Relaxed structures from a DFT study of interstitial Rh at the 1/2⟨110⟩ edge dislocation in Rh (Fm-3m)

They can include metastable forms and reference structures, such as a clean host or a free molecule. Learned potentials proposed many of the starting structures, and made any amorphous part.

The defect in the perfect supercell (Rh289), relaxed in PBEsol with the first 48 atoms held:
289
Lattice="21.3903 0 0 10.6951 19.6482 0 0 0 9.2623" pbc="T T T"
Rh 5.348 6.549 0
Rh 8.021 6.549 0
Rh 10.695 6.549 0
Rh 13.369 6.549 0
Rh 9.358 2.183 0.772
Rh 17.38 8.733 0.772
Rh 20.053 8.733 0.772
Rh 22.727 8.733 0.772
Rh 20.053 15.282 0.772
Rh 8.021 4.366 1.544
Rh 10.695 4.366 1.544
Rh 18.717 10.916 1.544
Rh 21.39 10.916 1.544
Rh 9.358 0 2.316
Rh 6.685 6.549 2.316
Rh 9.358 6.549 2.316
Rh 12.032 6.549 2.316
Rh 20.053 13.099 2.316
Rh 16.043 8.733 3.087
Rh 18.717 8.733 3.087
Rh 21.39 8.733 3.087
Rh 24.064 8.733 3.087
Rh 9.358 4.366 3.859
Rh 20.053 10.916 3.859
Rh 5.348 6.549 4.631
Rh 8.021 6.549 4.631
Rh 10.695 6.549 4.631
Rh 13.369 6.549 4.631
Rh 9.358 2.183 5.403
Rh 17.38 8.733 5.403
Rh 20.053 8.733 5.403
Rh 22.727 8.733 5.403
Rh 20.053 15.282 5.403
Rh 8.021 4.366 6.175
Rh 10.695 4.366 6.175
Rh 18.717 10.916 6.175
Rh 21.39 10.916 6.175
Rh 9.358 0 6.947
Rh 6.685 6.549 6.947
Rh 9.358 6.549 6.947
Rh 12.032 6.549 6.947
Rh 20.053 13.099 6.947
Rh 16.043 8.733 7.719
Rh 18.717 8.733 7.719
Rh 21.39 8.733 7.719
Rh 24.064 8.733 7.719
Rh 9.358 4.366 8.49
Rh 20.053 10.916 8.49
Rh 2.697 0.007 0.01
Rh 5.37 0.007 0.007
Rh 8.027 0.003 0.002
Rh 10.685 0.004 0.004
Rh 13.339 0.012 0.005
Rh 15.994 0.044 0.009
Rh 16.037 6.56 -0.001
Rh 24.07 6.559 -0.001
Rh 8.023 13.062 0.001
Rh 13.393 13.075 0.004
Rh 16.056 13.092 0
Rh 18.723 13.095 -0.001
Rh 21.39 13.098 -0.001
Rh 21.464 0.238 0.185
Rh 4.03 2.196 0.78
Rh 6.689 2.187 0.776
Rh 12.023 2.189 0.774
Rh 14.689 2.199 0.773
Rh 17.365 2.203 0.77
Rh 20.033 2.24 0.782
Rh 1.396 2.274 0.79
Rh 6.682 8.726 0.775
Rh 9.359 8.721 0.776
Rh 12.036 8.724 0.775
Rh 14.706 8.732 0.773
Rh 25.4 8.734 0.773
Rh 12.076 15.249 0.78
Rh 14.739 15.27 0.771
Rh 17.398 15.277 0.771
Rh 22.724 15.278 0.771
Rh 25.393 15.283 0.765
Rh 28.064 15.275 0.771
Rh 9.496 15.049 0.923
Rh 5.355 4.372 1.547
Rh 13.361 4.375 1.546
Rh 16.036 4.374 1.54
Rh 18.709 4.389 1.538
Rh 21.395 4.398 1.542
Rh 13.377 10.905 1.549
Rh 16.049 10.911 1.543
Rh 24.062 10.916 1.542
Rh 26.735 10.911 1.544
Rh 10.684 17.464 1.488
Rh 13.43 17.46 1.545
Rh 16.074 17.464 1.546
Rh 18.725 17.467 1.544
Rh 21.382 17.465 1.546
Rh 24.033 17.468 1.549
Rh 2.694 4.401 1.556
Rh 8.019 10.889 1.551
Rh 10.702 10.887 1.552
Rh 26.7 17.481 1.565
Rh 29.316 17.576 1.791
Rh 1.373 0.019 2.341
Rh 4.03 0.008 2.328
Rh 6.692 0.004 2.32
Rh 12.019 0.005 2.321
Rh 14.678 0.015 2.321
Rh 17.336 0.047 2.326
Rh 20.046 0.035 2.332
Rh 14.705 6.55 2.314
Rh 4.019 6.561 2.32
Rh 17.373 6.563 2.313
Rh 20.051 6.567 2.306
Rh 22.73 6.561 2.315
Rh 12.046 13.076 2.322
Rh 14.72 13.086 2.317
Rh 17.386 13.095 2.315
Rh 22.725 13.097 2.313
Rh 25.396 13.097 2.311
Rh 28.074 13.092 2.313
Rh 9.351 13.008 2.37
Rh 2.69 2.199 3.101
Rh 5.356 2.188 3.094
Rh 8.023 2.185 3.09
Rh 10.69 2.186 3.089
Rh 13.359 2.192 3.088
Rh 16.026 2.204 3.088
Rh 18.7 2.219 3.083
Rh 21.399 2.214 3.079
Rh 5.347 8.73 3.089
Rh 8.02 8.72 3.092
Rh 10.698 8.72 3.093
Rh 13.371 8.727 3.09
Rh 10.729 15.263 3.119
Rh 13.403 15.263 3.087
Rh 16.062 15.275 3.084
Rh 18.725 15.281 3.087
Rh 21.389 15.281 3.086
Rh 24.058 15.281 3.083
Rh 26.731 15.281 3.079
Rh 29.413 15.266 3.088
Rh 20.052 4.406 3.839
Rh 12.092 17.468 3.782
Rh 4.018 4.372 3.863
Rh 6.688 4.368 3.862
Rh 12.027 4.369 3.861
Rh 14.696 4.378 3.86
Rh 17.371 4.386 3.852
Rh 22.735 4.379 3.862
Rh 6.677 10.903 3.857
Rh 9.36 10.876 3.88
Rh 12.04 10.896 3.866
Rh 14.716 10.904 3.859
Rh 17.384 10.913 3.858
Rh 22.723 10.914 3.857
Rh 25.393 10.91 3.856
Rh 14.735 17.461 3.851
Rh 17.39 17.464 3.86
Rh 20.053 17.465 3.859
Rh 22.716 17.466 3.859
Rh 25.371 17.469 3.868
Rh 28.014 17.462 3.936
Rh 30.748 17.465 3.859
Rh 2.68 0.001 4.64
Rh 5.354 0.001 4.636
Rh 8.022 0.001 4.633
Rh 10.686 0.001 4.632
Rh 13.349 0.007 4.635
Rh 16.008 0.019 4.632
Rh 18.682 0.019 4.599
Rh 21.388 0.016 4.63
Rh 16.04 6.555 4.629
Rh 18.714 6.562 4.626
Rh 21.392 6.562 4.626
Rh 24.065 6.552 4.63
Rh 8.012 13.068 4.64
Rh 10.711 13.063 4.636
Rh 13.385 13.078 4.63
Rh 16.053 13.09 4.63
Rh 18.721 13.096 4.63
Rh 21.388 13.097 4.629
Rh 24.055 13.094 4.624
Rh 26.721 13.083 4.618
Rh 20.061 2.275 5.348
Rh 1.337 2.19 5.406
Rh 4.016 2.186 5.408
Rh 6.686 2.185 5.406
Rh 12.025 2.187 5.403
Rh 14.691 2.196 5.401
Rh 17.365 2.206 5.396
Rh 6.681 8.721 5.404
Rh 9.36 8.714 5.413
Rh 12.038 8.719 5.405
Rh 14.706 8.732 5.404
Rh 25.393 8.721 5.399
Rh 9.365 15.247 5.386
Rh 12.075 15.235 5.392
Rh 14.733 15.267 5.397
Rh 17.392 15.277 5.398
Rh 22.719 15.278 5.399
Rh 25.381 15.274 5.391
Rh 28.039 15.263 5.378
Rh 10.79 17.354 5.927
Rh 2.677 4.371 6.175
Rh 5.349 4.366 6.177
Rh 13.362 4.371 6.175
Rh 16.035 4.377 6.17
Rh 18.709 4.395 6.166
Rh 21.393 4.393 6.168
Rh 8.016 10.884 6.176
Rh 10.703 10.893 6.18
Rh 13.375 10.908 6.179
Rh 16.05 10.907 6.173
Rh 24.056 10.909 6.172
Rh 26.717 10.881 6.163
Rh 13.406 17.449 6.154
Rh 16.074 17.462 6.17
Rh 18.724 17.465 6.173
Rh 21.382 17.464 6.175
Rh 24.033 17.466 6.173
Rh 26.676 17.47 6.174
Rh 29.423 17.466 6.231
Rh 19.915 0.233 6.795
Rh 1.347 0.008 6.947
Rh 6.688 0.004 6.948
Rh 12.013 0.005 6.948
Rh 14.672 0.012 6.947
Rh 17.335 0.033 6.939
Rh 4.012 6.548 6.946
Rh 14.706 6.55 6.945
Rh 17.376 6.558 6.944
Rh 20.053 6.561 6.943
Rh 22.729 6.557 6.944
Rh 9.379 13.042 6.937
Rh 28.015 13.008 6.929
Rh 12.047 13.079 6.949
Rh 14.723 13.083 6.945
Rh 17.388 13.092 6.945
Rh 22.722 13.095 6.943
Rh 25.381 13.086 6.939
Rh 4.018 -0.002 6.954
Rh 29.338 15.045 7.535
Rh 2.676 2.187 7.721
Rh 5.352 2.186 7.722
Rh 8.021 2.184 7.72
Rh 10.689 2.187 7.72
Rh 13.355 2.189 7.719
Rh 16.018 2.207 7.715
Rh 18.686 2.241 7.723
Rh 21.388 2.219 7.718
Rh 5.342 8.723 7.719
Rh 8.021 8.72 7.722
Rh 10.7 8.722 7.723
Rh 13.375 8.722 7.719
Rh 13.418 15.238 7.71
Rh 10.688 15.297 7.732
Rh 16.072 15.27 7.713
Rh 18.726 15.278 7.715
Rh 21.384 15.279 7.717
Rh 24.041 15.275 7.712
Rh 26.713 15.274 7.708
Rh 10.118 18.109 8.056
Rh 27.802 17.575 8.439
Rh 4.014 4.368 8.489
Rh 6.686 4.367 8.492
Rh 12.027 4.369 8.492
Rh 14.697 4.376 8.491
Rh 17.368 4.385 8.488
Rh 20.05 4.393 8.486
Rh 22.735 4.393 8.488
Rh 6.676 10.889 8.493
Rh 9.361 10.889 8.495
Rh 12.044 10.897 8.493
Rh 14.715 10.906 8.49
Rh 17.384 10.913 8.489
Rh 22.725 10.914 8.489
Rh 25.398 10.914 8.492
Rh 12.305 17.354 8.543
Rh 14.812 17.47 8.475
Rh 17.418 17.463 8.491
Rh 20.053 17.465 8.491
Rh 22.689 17.467 8.49
Rh 25.295 17.46 8.506
Rh 29.991 16.823 8.924
Rh 29.419 19.634 9.249
Rh 18.711 6.56 9.258
Rh 21.391 6.562 9.259
Rh 10.725 13.041 9.258
Rh 24.059 13.096 9.259
Rh 26.735 13.095 9.26

The defect in the perfect supercell (Rh289), relaxed in PBEsol with the first 44 atoms held:
289
Lattice="21.3903 0 0 10.6951 19.6482 0 0 0 9.2623" pbc="T T T"
Rh 5.348 0 0
Rh 8.021 0 0
Rh 16.043 6.549 0
Rh 18.717 6.549 0
Rh 4.011 2.183 0.772
Rh 6.685 2.183 0.772
Rh 9.358 2.183 0.772
Rh 17.38 8.733 0.772
Rh 17.38 15.282 0.772
Rh 6.685 0 2.316
Rh 14.706 6.549 2.316
Rh 17.38 6.549 2.316
Rh 20.053 6.549 2.316
Rh 17.38 13.099 2.316
Rh 5.348 2.183 3.087
Rh 8.021 2.183 3.087
Rh 16.043 8.733 3.087
Rh 18.717 8.733 3.087
Rh 12.032 4.366 3.859
Rh 22.727 4.366 3.859
Rh 17.38 10.916 3.859
Rh 17.38 17.465 3.859
Rh 5.348 0 4.631
Rh 8.021 0 4.631
Rh 16.043 6.549 4.631
Rh 18.717 6.549 4.631
Rh 4.011 2.183 5.403
Rh 6.685 2.183 5.403
Rh 9.358 2.183 5.403
Rh 17.38 8.733 5.403
Rh 17.38 15.282 5.403
Rh 6.685 0 6.947
Rh 14.706 6.549 6.947
Rh 17.38 6.549 6.947
Rh 20.053 6.549 6.947
Rh 17.38 13.099 6.947
Rh 5.348 2.183 7.719
Rh 8.021 2.183 7.719
Rh 16.043 8.733 7.719
Rh 18.717 8.733 7.719
Rh 12.032 4.366 8.49
Rh 22.727 4.366 8.49
Rh 17.38 10.916 8.49
Rh 17.38 17.465 8.49
Rh 0.019 0.029 0.003
Rh 2.682 0.008 0.003
Rh 10.686 0.009 0.002
Rh 13.348 0.029 0.003
Rh 5.347 6.535 0.006
Rh 8.023 6.535 0.006
Rh 10.701 6.538 0.002
Rh 13.371 6.548 0
Rh 21.389 6.549 0
Rh 24.058 6.539 0.002
Rh 13.406 13.095 0.003
Rh 16.056 13.098 0.001
Rh 21.354 13.094 0.004
Rh 8.322 12.852 0.16
Rh 26.437 12.854 0.16
Rh 1.346 2.197 0.775
Rh 12.023 2.197 0.774
Rh 14.7 2.199 0.768
Rh 17.38 2.198 0.765
Rh 20.06 2.199 0.768
Rh 6.685 8.7 0.777
Rh 9.37 8.701 0.78
Rh 12.041 8.725 0.773
Rh 14.711 8.729 0.771
Rh 20.049 8.729 0.771
Rh 22.719 8.725 0.773
Rh 25.39 8.701 0.778
Rh 9.358 15.277 0.759
Rh 12.071 15.29 0.772
Rh 14.722 15.284 0.772
Rh 20.037 15.284 0.773
Rh 22.687 15.29 0.773
Rh 25.399 15.282 0.76
Rh 28.073 15.534 1.101
Rh 2.675 4.367 1.547
Rh 5.347 4.36 1.548
Rh 8.021 4.359 1.549
Rh 10.693 4.366 1.547
Rh 13.369 4.37 1.541
Rh 16.043 4.377 1.538
Rh 18.718 4.376 1.537
Rh 21.39 4.37 1.541
Rh 10.718 10.9 1.546
Rh 13.382 10.909 1.544
Rh 16.047 10.914 1.544
Rh 18.714 10.914 1.543
Rh 21.379 10.909 1.544
Rh 24.043 10.9 1.546
Rh 10.723 17.482 1.548
Rh 13.381 17.471 1.547
Rh 16.047 17.468 1.546
Rh 18.712 17.467 1.545
Rh 21.377 17.471 1.547
Rh 24.035 17.482 1.548
Rh 8.016 10.838 1.589
Rh 26.744 10.839 1.588
Rh 26.684 17.544 1.556
Rh 29.464 17.544 1.555
Rh 1.347 0.012 2.317
Rh 4.016 0.003 2.317
Rh 9.352 0.003 2.317
Rh 12.021 0.011 2.317
Rh 14.69 0.035 2.317
Rh 17.38 0.038 2.315
Rh 20.07 0.035 2.318
Rh 4.008 6.536 2.322
Rh 6.684 6.533 2.325
Rh 9.361 6.536 2.323
Rh 12.036 6.544 2.316
Rh 22.724 6.545 2.316
Rh 12.068 13.095 2.321
Rh 14.721 13.098 2.315
Rh 20.039 13.097 2.316
Rh 22.691 13.096 2.321
Rh 28.076 13.102 2.274
Rh 9.42 13.104 2.368
Rh 25.339 13.104 2.367
Rh 2.678 2.184 3.088
Rh 10.692 2.183 3.089
Rh 13.36 2.199 3.088
Rh 16.04 2.208 3.076
Rh 18.721 2.208 3.078
Rh 21.4 2.2 3.089
Rh 5.341 8.701 3.104
Rh 8.027 8.701 3.102
Rh 10.706 8.717 3.089
Rh 13.376 8.728 3.087
Rh 21.384 8.728 3.087
Rh 24.054 8.718 3.089
Rh 10.736 15.292 3.079
Rh 13.387 15.286 3.085
Rh 16.048 15.283 3.088
Rh 18.711 15.283 3.088
Rh 21.373 15.286 3.085
Rh 24.024 15.294 3.081
Rh 26.684 15.289 3.136
Rh 29.466 15.285 3.136
Rh 28.075 17.491 3.848
Rh 4.01 4.359 3.863
Rh 6.684 4.357 3.864
Rh 9.359 4.359 3.863
Rh 14.705 4.373 3.856
Rh 17.38 4.375 3.855
Rh 20.054 4.373 3.856
Rh 6.684 10.889 3.871
Rh 9.386 10.885 3.861
Rh 12.048 10.907 3.859
Rh 14.715 10.913 3.858
Rh 20.046 10.913 3.859
Rh 22.713 10.907 3.859
Rh 25.376 10.887 3.861
Rh 12.046 17.473 3.86
Rh 14.714 17.468 3.86
Rh 20.045 17.468 3.86
Rh 22.712 17.474 3.86
Rh 25.373 17.495 3.858
Rh 30.774 17.494 3.857
Rh 0.01 0.014 4.63
Rh 2.68 0.005 4.632
Rh 10.688 0.005 4.632
Rh 13.358 0.015 4.63
Rh 16.038 0.031 4.616
Rh 18.723 0.031 4.615
Rh 5.344 6.525 4.64
Rh 8.025 6.525 4.642
Rh 10.705 6.533 4.63
Rh 13.373 6.549 4.63
Rh 21.387 6.548 4.631
Rh 24.055 6.532 4.63
Rh 8.076 13.091 4.582
Rh 10.736 13.087 4.638
Rh 13.387 13.095 4.633
Rh 16.049 13.098 4.63
Rh 18.711 13.098 4.63
Rh 21.373 13.095 4.634
Rh 24.024 13.089 4.639
Rh 26.684 13.095 4.583
Rh 1.341 2.187 5.402
Rh 12.028 2.188 5.403
Rh 14.703 2.196 5.396
Rh 17.38 2.199 5.394
Rh 20.056 2.196 5.396
Rh 6.685 8.695 5.404
Rh 9.375 8.698 5.401
Rh 12.043 8.721 5.402
Rh 14.712 8.73 5.401
Rh 20.048 8.729 5.401
Rh 22.717 8.72 5.402
Rh 25.385 8.698 5.401
Rh 9.421 15.276 5.351
Rh 12.068 15.284 5.397
Rh 14.721 15.284 5.403
Rh 20.039 15.283 5.404
Rh 22.692 15.286 5.397
Rh 25.34 15.277 5.351
Rh 28.074 15.279 5.445
Rh 26.744 17.542 6.13
Rh 29.406 17.542 6.13
Rh 2.674 4.362 6.177
Rh 5.347 4.356 6.181
Rh 8.021 4.356 6.181
Rh 10.695 4.362 6.178
Rh 13.371 4.366 6.171
Rh 16.043 4.373 6.17
Rh 18.717 4.372 6.171
Rh 21.389 4.366 6.171
Rh 8.076 10.837 6.164
Rh 26.686 10.837 6.164
Rh 10.725 10.898 6.171
Rh 13.383 10.909 6.172
Rh 16.048 10.914 6.174
Rh 18.713 10.913 6.173
Rh 21.379 10.91 6.172
Rh 24.036 10.899 6.17
Rh 10.717 17.48 6.173
Rh 13.381 17.471 6.175
Rh 16.046 17.467 6.175
Rh 18.713 17.467 6.175
Rh 21.378 17.471 6.175
Rh 24.042 17.481 6.173
Rh 28.076 12.846 6.619
Rh 1.345 0.007 6.945
Rh 4.016 0.003 6.948
Rh 9.353 0.003 6.948
Rh 12.024 0.008 6.946
Rh 14.695 0.031 6.939
Rh 17.38 0.032 6.941
Rh 20.065 0.031 6.94
Rh 12.041 6.535 6.944
Rh 22.718 6.535 6.944
Rh 12.073 13.09 6.946
Rh 14.723 13.097 6.946
Rh 20.038 13.097 6.946
Rh 22.689 13.091 6.947
Rh 4.004 6.533 6.95
Rh 6.685 6.534 6.953
Rh 9.364 6.533 6.951
Rh 9.361 13.099 6.959
Rh 25.401 13.103 6.959
Rh 26.437 15.528 7.559
Rh 29.714 15.527 7.558
Rh 2.676 2.183 7.718
Rh 10.693 2.184 7.718
Rh 13.363 2.194 7.717
Rh 16.041 2.197 7.713
Rh 18.718 2.197 7.713
Rh 21.396 2.194 7.717
Rh 5.343 8.698 7.721
Rh 8.026 8.699 7.723
Rh 10.716 8.703 7.716
Rh 13.379 8.724 7.717
Rh 21.382 8.724 7.716
Rh 24.045 8.704 7.716
Rh 10.793 15.275 7.729
Rh 13.406 15.287 7.714
Rh 16.056 15.283 7.72
Rh 18.704 15.283 7.718
Rh 21.354 15.286 7.715
Rh 23.967 15.278 7.733
Rh 4.01 4.359 8.494
Rh 6.685 4.358 8.496
Rh 9.359 4.36 8.495
Rh 14.705 4.372 8.486
Rh 17.38 4.374 8.485
Rh 20.054 4.373 8.487
Rh 9.404 10.835 8.46
Rh 25.357 10.836 8.462
Rh 6.685 10.918 8.494
Rh 12.062 10.898 8.488
Rh 14.719 10.912 8.489
Rh 20.042 10.912 8.489
Rh 22.699 10.9 8.487
Rh 28.076 14.191 8.49
Rh 12.061 17.481 8.494
Rh 14.718 17.469 8.492
Rh 20.041 17.468 8.492
Rh 22.697 17.483 8.493
Rh 25.356 17.546 8.521
Rh 28.075 17.462 8.487
Rh 30.793 17.544 8.52
Rh 10.793 13.102 9.248
Rh 16.039 0.033 9.258
Rh 18.722 0.034 9.26
Rh 18.704 13.098 9.261
Rh 23.967 13.105 9.252

The defect in the perfect supercell (Rh289), relaxed in PBEsol with the first 48 atoms held:
289
Lattice="21.3903 0 0 10.6951 19.6482 0 0 0 9.2623" pbc="T T T"
Rh 8.021 0 0
Rh 16.043 6.549 0
Rh 18.717 6.549 0
Rh 21.39 6.549 0
Rh 18.717 13.099 0
Rh 6.685 2.183 0.772
Rh 9.358 2.183 0.772
Rh 17.38 8.733 0.772
Rh 20.053 8.733 0.772
Rh 5.348 4.366 1.544
Rh 8.021 4.366 1.544
Rh 10.695 4.366 1.544
Rh 18.717 10.916 1.544
Rh 18.717 17.465 1.544
Rh 14.706 6.549 2.316
Rh 17.38 6.549 2.316
Rh 20.053 6.549 2.316
Rh 22.727 6.549 2.316
Rh 8.021 2.183 3.087
Rh 18.717 8.733 3.087
Rh 4.011 4.366 3.859
Rh 6.685 4.366 3.859
Rh 9.358 4.366 3.859
Rh 12.032 4.366 3.859
Rh 8.021 0 4.631
Rh 16.043 6.549 4.631
Rh 18.717 6.549 4.631
Rh 21.39 6.549 4.631
Rh 18.717 13.099 4.631
Rh 6.685 2.183 5.403
Rh 9.358 2.183 5.403
Rh 17.38 8.733 5.403
Rh 20.053 8.733 5.403
Rh 5.348 4.366 6.175
Rh 8.021 4.366 6.175
Rh 10.695 4.366 6.175
Rh 18.717 10.916 6.175
Rh 18.717 17.465 6.175
Rh 14.706 6.549 6.947
Rh 17.38 6.549 6.947
Rh 20.053 6.549 6.947
Rh 22.727 6.549 6.947
Rh 8.021 2.183 7.719
Rh 18.717 8.733 7.719
Rh 4.011 4.366 8.49
Rh 6.685 4.366 8.49
Rh 9.358 4.366 8.49
Rh 12.032 4.366 8.49
Rh 2.694 0.013 0.008
Rh 5.353 0.004 0.004
Rh 10.686 0.006 0.002
Rh 13.352 0.015 0.001
Rh 0.06 0.091 0.018
Rh 18.696 0.057 0.01
Rh 5.346 6.542 0.003
Rh 8.022 6.538 0.004
Rh 10.699 6.541 0.003
Rh 13.369 6.548 0.002
Rh 24.063 6.55 0.001
Rh 10.74 13.066 0.008
Rh 13.402 13.087 0
Rh 16.062 13.094 -0.001
Rh 21.387 13.095 -0.001
Rh 26.728 13.091 -0.001
Rh 8.16 12.865 0.152
Rh 9.347 15.28 0.716
Rh 1.358 2.218 0.784
Rh 4.018 2.189 0.775
Rh 12.024 2.192 0.774
Rh 14.7 2.19 0.768
Rh 17.372 2.206 0.766
Rh 20.059 2.215 0.77
Rh 6.682 8.705 0.779
Rh 9.366 8.704 0.781
Rh 12.04 8.722 0.777
Rh 14.713 8.727 0.771
Rh 22.725 8.732 0.77
Rh 25.398 8.728 0.772
Rh 12.093 15.277 0.773
Rh 14.737 15.28 0.774
Rh 17.388 15.283 0.772
Rh 20.046 15.282 0.774
Rh 22.696 15.285 0.777
Rh 25.363 15.298 0.793
Rh 27.98 15.393 1.019
Rh 2.682 4.378 1.548
Rh 13.369 4.367 1.542
Rh 16.037 4.379 1.542
Rh 18.714 4.384 1.534
Rh 21.394 4.377 1.543
Rh 13.383 10.903 1.546
Rh 16.05 10.912 1.544
Rh 21.389 10.913 1.541
Rh 24.059 10.913 1.539
Rh 26.738 10.909 1.541
Rh 16.051 17.469 1.548
Rh 21.378 17.47 1.549
Rh 24.037 17.48 1.55
Rh 8.014 10.824 1.599
Rh 10.71 10.893 1.55
Rh 10.732 17.484 1.569
Rh 13.389 17.473 1.556
Rh 26.695 17.512 1.555
Rh 29.404 17.5 1.56
Rh 1.354 0.015 2.329
Rh 4.02 0.005 2.322
Rh 6.687 0.002 2.318
Rh 9.354 0.002 2.317
Rh 12.022 0.009 2.317
Rh 14.69 0.02 2.317
Rh 17.364 0.035 2.311
Rh 20.062 0.03 2.307
Rh 4.01 6.547 2.317
Rh 6.683 6.537 2.321
Rh 9.361 6.537 2.321
Rh 12.035 6.544 2.318
Rh 9.393 13.08 2.348
Rh 12.067 13.08 2.315
Rh 14.726 13.092 2.312
Rh 17.388 13.098 2.315
Rh 20.053 13.098 2.314
Rh 22.721 13.098 2.311
Rh 25.395 13.098 2.307
Rh 28.077 13.083 2.316
Rh 10.756 15.285 3.011
Rh 2.682 2.188 3.091
Rh 5.351 2.185 3.09
Rh 10.691 2.186 3.089
Rh 13.359 2.194 3.088
Rh 16.034 2.203 3.081
Rh 18.715 2.223 3.067
Rh 21.398 2.195 3.09
Rh 5.34 8.72 3.085
Rh 8.023 8.693 3.108
Rh 10.704 8.713 3.094
Rh 13.379 8.721 3.087
Rh 16.048 8.73 3.086
Rh 21.387 8.73 3.085
Rh 24.056 8.727 3.084
Rh 13.399 15.277 3.079
Rh 16.053 15.281 3.088
Rh 18.717 15.282 3.087
Rh 21.38 15.283 3.087
Rh 24.035 15.286 3.096
Rh 29.412 15.282 3.087
Rh 26.678 15.279 3.164
Rh 25.384 10.9 3.846
Rh 28.041 17.483 3.827
Rh 14.703 4.372 3.857
Rh 17.377 4.378 3.854
Rh 20.055 4.378 3.854
Rh 22.728 4.368 3.858
Rh 6.676 10.885 3.868
Rh 9.374 10.88 3.864
Rh 12.049 10.895 3.859
Rh 14.716 10.906 3.858
Rh 17.385 10.913 3.858
Rh 20.052 10.914 3.857
Rh 22.718 10.911 3.853
Rh 12.039 17.466 3.868
Rh 14.712 17.466 3.864
Rh 17.381 17.466 3.861
Rh 20.045 17.466 3.86
Rh 22.708 17.472 3.863
Rh 25.367 17.484 3.86
Rh 30.747 17.481 3.858
Rh 2.679 0.002 4.636
Rh 5.349 0.002 4.634
Rh 10.688 0.004 4.631
Rh 13.355 0.012 4.63
Rh 16.029 0.023 4.625
Rh 21.391 0.007 4.634
Rh 18.724 0.091 4.576
Rh 5.344 6.538 4.632
Rh 8.024 6.531 4.641
Rh 10.702 6.536 4.633
Rh 13.369 6.549 4.633
Rh 24.056 6.537 4.627
Rh 8.029 13.064 4.615
Rh 10.738 13.052 4.62
Rh 13.397 13.084 4.625
Rh 16.055 13.094 4.626
Rh 21.383 13.095 4.627
Rh 24.044 13.091 4.619
Rh 26.702 13.079 4.606
Rh 9.453 15.171 5.156
Rh 1.34 2.187 5.403
Rh 4.013 2.183 5.404
Rh 12.026 2.188 5.403
Rh 14.698 2.193 5.398
Rh 17.372 2.211 5.394
Rh 20.056 2.21 5.396
Rh 6.679 8.7 5.404
Rh 9.366 8.709 5.409
Rh 12.038 8.725 5.407
Rh 14.714 8.723 5.401
Rh 22.72 8.726 5.4
Rh 25.38 8.697 5.391
Rh 12.07 15.266 5.382
Rh 14.737 15.279 5.398
Rh 17.388 15.282 5.401
Rh 20.045 15.28 5.403
Rh 22.696 15.283 5.401
Rh 25.34 15.286 5.402
Rh 28.087 15.283 5.459
Rh 29.274 17.698 6.023
Rh 2.675 4.365 6.174
Rh 13.369 4.367 6.173
Rh 16.039 4.374 6.172
Rh 18.716 4.377 6.171
Rh 21.392 4.373 6.172
Rh 26.678 10.824 6.157
Rh 8.042 10.859 6.165
Rh 10.71 10.895 6.177
Rh 13.386 10.9 6.174
Rh 16.052 10.909 6.173
Rh 21.385 10.912 6.171
Rh 24.044 10.903 6.167
Rh 10.706 17.472 6.176
Rh 13.376 17.463 6.182
Rh 16.046 17.469 6.176
Rh 21.372 17.47 6.176
Rh 24.031 17.477 6.175
Rh 26.693 17.497 6.167
Rh 28 12.86 6.762
Rh 1.34 0.004 6.949
Rh 6.685 0.001 6.948
Rh 9.352 0.004 6.948
Rh 12.019 0.006 6.947
Rh 14.682 0.024 6.943
Rh 20.051 0.036 6.946
Rh 4.005 6.539 6.947
Rh 12.038 6.539 6.947
Rh 12.081 13.055 6.938
Rh 14.736 13.087 6.942
Rh 17.389 13.095 6.944
Rh 20.048 13.096 6.945
Rh 22.705 13.092 6.94
Rh 25.377 13.091 6.937
Rh 4.015 0.002 6.95
Rh 17.35 0.057 6.951
Rh 6.684 6.537 6.95
Rh 9.363 6.539 6.951
Rh 9.351 13.113 6.96
Rh 8.779 15.926 7.286
Rh 2.677 2.185 7.717
Rh 5.35 2.184 7.72
Rh 10.69 2.186 7.72
Rh 13.36 2.192 7.719
Rh 16.031 2.202 7.716
Rh 18.713 2.21 7.714
Rh 21.399 2.21 7.716
Rh 5.339 8.706 7.721
Rh 8.025 8.705 7.723
Rh 10.707 8.713 7.722
Rh 13.378 8.723 7.718
Rh 16.048 8.73 7.718
Rh 21.388 8.731 7.717
Rh 24.061 8.73 7.72
Rh 13.475 15.287 7.703
Rh 16.081 15.279 7.719
Rh 18.717 15.282 7.719
Rh 21.352 15.284 7.718
Rh 23.958 15.277 7.735
Rh 26.466 15.392 7.667
Rh 10.968 15.172 7.77
Rh 28.654 14.636 8.152
Rh 14.7 4.376 8.49
Rh 17.375 4.376 8.486
Rh 20.054 4.378 8.487
Rh 22.733 4.376 8.49
Rh 6.687 10.879 8.491
Rh 9.388 10.858 8.486
Rh 12.056 10.891 8.494
Rh 14.72 10.909 8.491
Rh 17.386 10.912 8.489
Rh 20.054 10.914 8.489
Rh 22.723 10.913 8.487
Rh 25.398 10.912 8.489
Rh 28.082 17.45 8.477
Rh 12.056 17.472 8.501
Rh 14.729 17.472 8.497
Rh 17.385 17.468 8.492
Rh 20.044 17.469 8.494
Rh 22.698 17.477 8.496
Rh 25.352 17.509 8.499
Rh 30.823 17.703 8.675
Rh 16.028 0.02 9.26
Rh 24.057 13.1 9.255
